Relaxed structures from a DFT study of these cases:
- I in place of one Ni atom 2.1 Å below the Al/Ni-terminated NiAl(110) surface
- I in place of one Ni atom 4.2 Å below the Al/Ni-terminated NiAl(110) surface

They can include metastable forms, forms that only their symmetry keeps from distorting, and reference structures, such as a clean host or a free molecule. Many lattices were held, and may come from another functional. Learned potentials proposed many of the starting structures, and made any amorphous part.

A slab (36 Al, 1 I and 35 Ni atoms), relaxed in rev-vdW-DF2 with the first 24 atoms held:
72
Lattice="8.6358 0 0 -2.8786 8.1419 0 0 0 23.7" pbc="T T F"
Ni 0 0 5.5
Al 6.237 0.678 5.5
Ni 3.838 1.357 5.5
Al 1.439 2.035 5.5
Ni -0.96 2.714 5.5
Al 5.277 3.392 5.5
Ni 2.879 4.071 5.5
Al 0.48 4.75 5.5
Ni -1.919 5.428 5.5
Al 4.318 6.106 5.5
Ni 1.919 6.785 5.5
Al -0.48 7.463 5.5
Al 4.318 0 7.535
Ni 1.919 0.678 7.535
Al -0.48 1.357 7.535
Ni 5.757 2.035 7.535
Al 3.358 2.714 7.535
Ni 0.959 3.392 7.535
Al -1.439 4.071 7.535
Ni 4.798 4.75 7.535
Al 2.399 5.428 7.535
Ni 0 6.106 7.535
Al -2.399 6.785 7.535
Ni 3.838 7.463 7.535
Ni 0.005 0.001 9.562
Al 6.24 0.676 9.565
Ni 3.842 1.353 9.559
Al 1.44 2.039 9.575
Ni -0.954 2.719 9.556
Al 5.276 3.391 9.561
Ni 2.875 4.076 9.563
Al 0.476 4.755 9.579
Ni 6.711 5.424 9.561
Al 4.316 6.111 9.564
Ni 1.913 6.782 9.557
Al -0.478 7.456 9.578
Ni 1.925 0.667 11.599
Al -0.473 1.356 11.592
Ni 5.751 2.03 11.586
Al 3.354 2.708 11.591
Ni 0.947 3.413 11.623
Al -1.442 4.076 11.596
Ni 4.799 4.754 11.583
Al 2.393 5.433 11.6
Al -2.395 6.788 11.601
Ni 3.84 7.468 11.605
Al 1.436 8.14 11.599
Ni 0.003 6.101 11.659
Al 6.253 0.697 13.611
Ni 3.813 1.34 13.641
Al 1.433 2.032 13.609
Ni -0.955 2.723 13.596
Al 5.268 3.385 13.602
Ni 2.877 4.061 13.597
Ni -1.921 5.432 13.631
Al 4.307 6.093 13.608
Ni 1.921 6.803 13.64
Al 0.471 4.797 13.741
Al -0.48 7.445 13.682
Ni -2.868 8.134 13.653
Ni 5.748 2.047 15.541
Ni 4.858 4.738 15.547
Ni 3.785 7.448 15.547
Ni 1.881 0.751 15.571
Ni 0.98 3.331 15.55
Al 4.364 0.042 15.698
Al -1.419 4.033 15.7
Al 2.439 5.379 15.701
Al 6.147 6.779 15.7
Al 8.108 1.362 15.76
Al 3.377 2.749 15.759
I -0.447 7.356 17.645

A slab (36 Al, 1 I and 35 Ni atoms), relaxed in rev-vdW-DF2 with the first 24 atoms held:
72
Lattice="8.6358 0 0 -2.8786 8.1419 0 0 0 23.7" pbc="T T F"
Ni 0 0 5.5
Al 6.237 0.678 5.5
Ni 3.838 1.357 5.5
Al 1.439 2.035 5.5
Ni -0.96 2.714 5.5
Al 5.277 3.392 5.5
Ni 2.879 4.071 5.5
Al 0.48 4.75 5.5
Ni -1.919 5.428 5.5
Al 4.318 6.106 5.5
Ni 1.919 6.785 5.5
Al -0.48 7.463 5.5
Al 4.318 0 7.535
Ni 1.919 0.678 7.535
Al -0.48 1.357 7.535
Ni 5.757 2.035 7.535
Al 3.358 2.714 7.535
Ni 0.959 3.392 7.535
Al -1.439 4.071 7.535
Ni 4.798 4.75 7.535
Al 2.399 5.428 7.535
Ni 0 6.106 7.535
Al -2.399 6.785 7.535
Ni 3.838 7.463 7.535
Ni 3.839 1.343 9.531
Ni 1.918 6.799 9.531
Ni 0 0 9.579
Al 6.236 0.681 9.577
Al 1.434 2.027 9.562
Ni -0.956 2.71 9.578
Al 5.285 3.387 9.564
Ni 2.878 4.071 9.581
Al 0.472 4.755 9.564
Ni 6.712 5.432 9.578
Al 4.322 6.115 9.562
Al -0.48 7.461 9.577
Al 4.317 0 11.616
Ni 1.948 0.695 11.622
Al 8.131 1.334 11.608
Ni 5.724 2.031 11.637
Al 3.367 2.706 11.552
Ni 0.906 3.366 11.571
Al -1.44 4.071 11.603
Ni 4.85 4.776 11.571
Al 2.389 5.435 11.552
Ni 0.033 6.111 11.637
Al -2.374 6.808 11.608
Ni 3.808 7.447 11.622
Ni 3.848 1.367 13.616
Al 1.373 1.893 13.649
Al 4.383 6.249 13.649
Ni 1.908 6.775 13.616
Ni -0.001 0 13.678
Al 6.224 0.673 13.711
Ni -0.872 2.659 13.666
Al 5.481 3.359 13.663
Al 0.276 4.783 13.662
Ni 6.628 5.483 13.666
Al -0.468 7.469 13.711
I 2.878 4.07 14.232
Al 4.317 0 15.726
Ni 1.924 0.722 15.668
Ni 5.736 2.062 15.66
Ni 0.94 3.371 15.732
Ni 4.815 4.771 15.732
Ni 0.019 6.08 15.659
Ni 3.831 7.42 15.668
Al 8.128 1.339 15.843
Al -1.44 4.071 15.844
Al -2.373 6.803 15.844
Al 3.442 2.486 16.531
Al 2.313 5.656 16.531

A slab (36 Al, 1 I and 35 Ni atoms), relaxed in rev-vdW-DF2 with the first 24 atoms held:
72
Lattice="8.6358 0 0 -2.8786 8.1419 0 0 0 23.7" pbc="T T F"
Ni 0 0 5.5
Al 6.237 0.678 5.5
Ni 3.838 1.357 5.5
Al 1.439 2.035 5.5
Ni -0.96 2.714 5.5
Al 5.277 3.392 5.5
Ni 2.879 4.071 5.5
Al 0.48 4.75 5.5
Ni -1.919 5.428 5.5
Al 4.318 6.106 5.5
Ni 1.919 6.785 5.5
Al -0.48 7.463 5.5
Al 4.318 0 7.535
Ni 1.919 0.678 7.535
Al -0.48 1.357 7.535
Ni 5.757 2.035 7.535
Al 3.358 2.714 7.535
Ni 0.959 3.392 7.535
Al -1.439 4.071 7.535
Ni 4.798 4.75 7.535
Al 2.399 5.428 7.535
Ni 0 6.106 7.535
Al -2.399 6.785 7.535
Ni 3.838 7.463 7.535
Al 6.24 0.678 9.567
Ni 3.84 1.364 9.575
Al 1.444 2.033 9.563
Ni -0.951 2.72 9.564
Al 5.277 3.39 9.553
Ni 2.873 4.073 9.579
Al 0.48 4.763 9.566
Ni 6.711 5.431 9.573
Al 4.317 6.11 9.552
Ni 1.931 6.781 9.563
Al -0.471 7.456 9.583
Ni -2.864 8.141 9.562
Ni 1.918 0.689 11.605
Al 8.144 1.345 11.583
Ni 5.745 2.048 11.591
Al 3.343 2.752 11.632
Ni 0.933 3.396 11.571
Al -1.441 4.077 11.594
Ni 4.808 4.765 11.555
Al 2.405 5.395 11.64
Al -2.398 6.788 11.609
Ni 3.827 7.433 11.589
Al 1.439 8.131 11.587
Ni 0.014 6.076 11.658
Ni 8.62 0.008 13.613
Al 6.245 0.684 13.606
Ni 3.834 1.323 13.593
Al 1.465 2.082 13.594
Ni -0.945 2.731 13.576
Al 5.232 3.416 13.601
Ni 6.717 5.407 13.62
Al 4.236 6.027 13.649
Ni 1.881 6.824 13.614
Al -0.492 7.476 13.625
Al 0.615 4.725 13.706
Ni 5.76 2.092 15.516
Ni 3.881 7.503 15.544
Al 4.411 0.024 15.647
Ni 1.923 0.744 15.62
Ni 0.955 3.252 15.598
Ni 4.928 4.708 15.614
Ni -0.027 6.168 15.595
Al -2.376 6.808 15.612
Al 8.128 1.36 15.721
Al 3.365 2.786 15.662
Al -1.358 4.067 15.72
Al -0.41 7.528 17.501
I 4.343 6.122 17.702

A slab (36 Al, 1 I and 35 Ni atoms), relaxed in rev-vdW-DF2 with the first 24 atoms held:
72
Lattice="8.6358 0 0 -2.8786 8.1419 0 0 0 23.7" pbc="T T F"
Ni 0 0 5.5
Al 6.237 0.678 5.5
Ni 3.838 1.357 5.5
Al 1.439 2.035 5.5
Ni -0.96 2.714 5.5
Al 5.277 3.392 5.5
Ni 2.879 4.071 5.5
Al 0.48 4.75 5.5
Ni -1.919 5.428 5.5
Al 4.318 6.106 5.5
Ni 1.919 6.785 5.5
Al -0.48 7.463 5.5
Al 4.318 0 7.535
Ni 1.919 0.678 7.535
Al -0.48 1.357 7.535
Ni 5.757 2.035 7.535
Al 3.358 2.714 7.535
Ni 0.959 3.392 7.535
Al -1.439 4.071 7.535
Ni 4.798 4.75 7.535
Al 2.399 5.428 7.535
Ni 0 6.106 7.535
Al -2.399 6.785 7.535
Ni 3.838 7.463 7.535
Al 5.306 3.325 9.478
Al 4.29 6.174 9.477
Al 6.237 0.678 9.647
Ni 3.855 1.361 9.586
Al 1.425 2.024 9.573
Ni 7.661 2.711 9.6
Ni 2.848 4.059 9.562
Al 0.48 4.75 9.573
Ni -1.887 5.44 9.562
Ni 1.935 6.789 9.599
Al -0.465 7.476 9.573
Ni 5.74 8.138 9.586
Ni 1.92 0.679 11.645
Al -0.481 1.362 11.676
Al 3.313 2.527 11.651
Ni 1.098 3.346 11.659
Al -1.198 3.998 11.658
Al 2.159 5.503 11.657
Ni -0.137 6.154 11.659
Al -2.351 6.974 11.652
Al 1.443 8.138 11.675
Ni 5.784 2.019 11.767
I 4.798 4.751 11.847
Ni 3.814 7.481 11.767
Ni 8.625 0.015 13.722
Ni 3.852 1.345 13.722
Ni -0.942 2.708 13.716
Ni 2.899 4.084 13.737
Ni 6.7 5.417 13.737
Ni 1.905 6.793 13.715
Al 1.452 2.04 13.751
Al 0.482 4.75 13.754
Al -0.488 7.461 13.751
Al 6.239 0.679 13.864
Al 5.344 3.226 14.096
Al 4.255 6.275 14.097
Ni 1.921 0.68 15.67
Ni 0.945 3.398 15.691
Ni 0.018 6.104 15.691
Ni 4.8 4.75 15.795
Al -0.432 1.372 15.94
Al 3.335 2.707 15.936
Al -1.419 4.083 15.943
Al 2.383 5.419 15.944
Al -2.371 6.794 15.936
Al 1.395 8.129 15.94
Ni 5.796 1.928 15.96
Ni 3.803 7.574 15.96
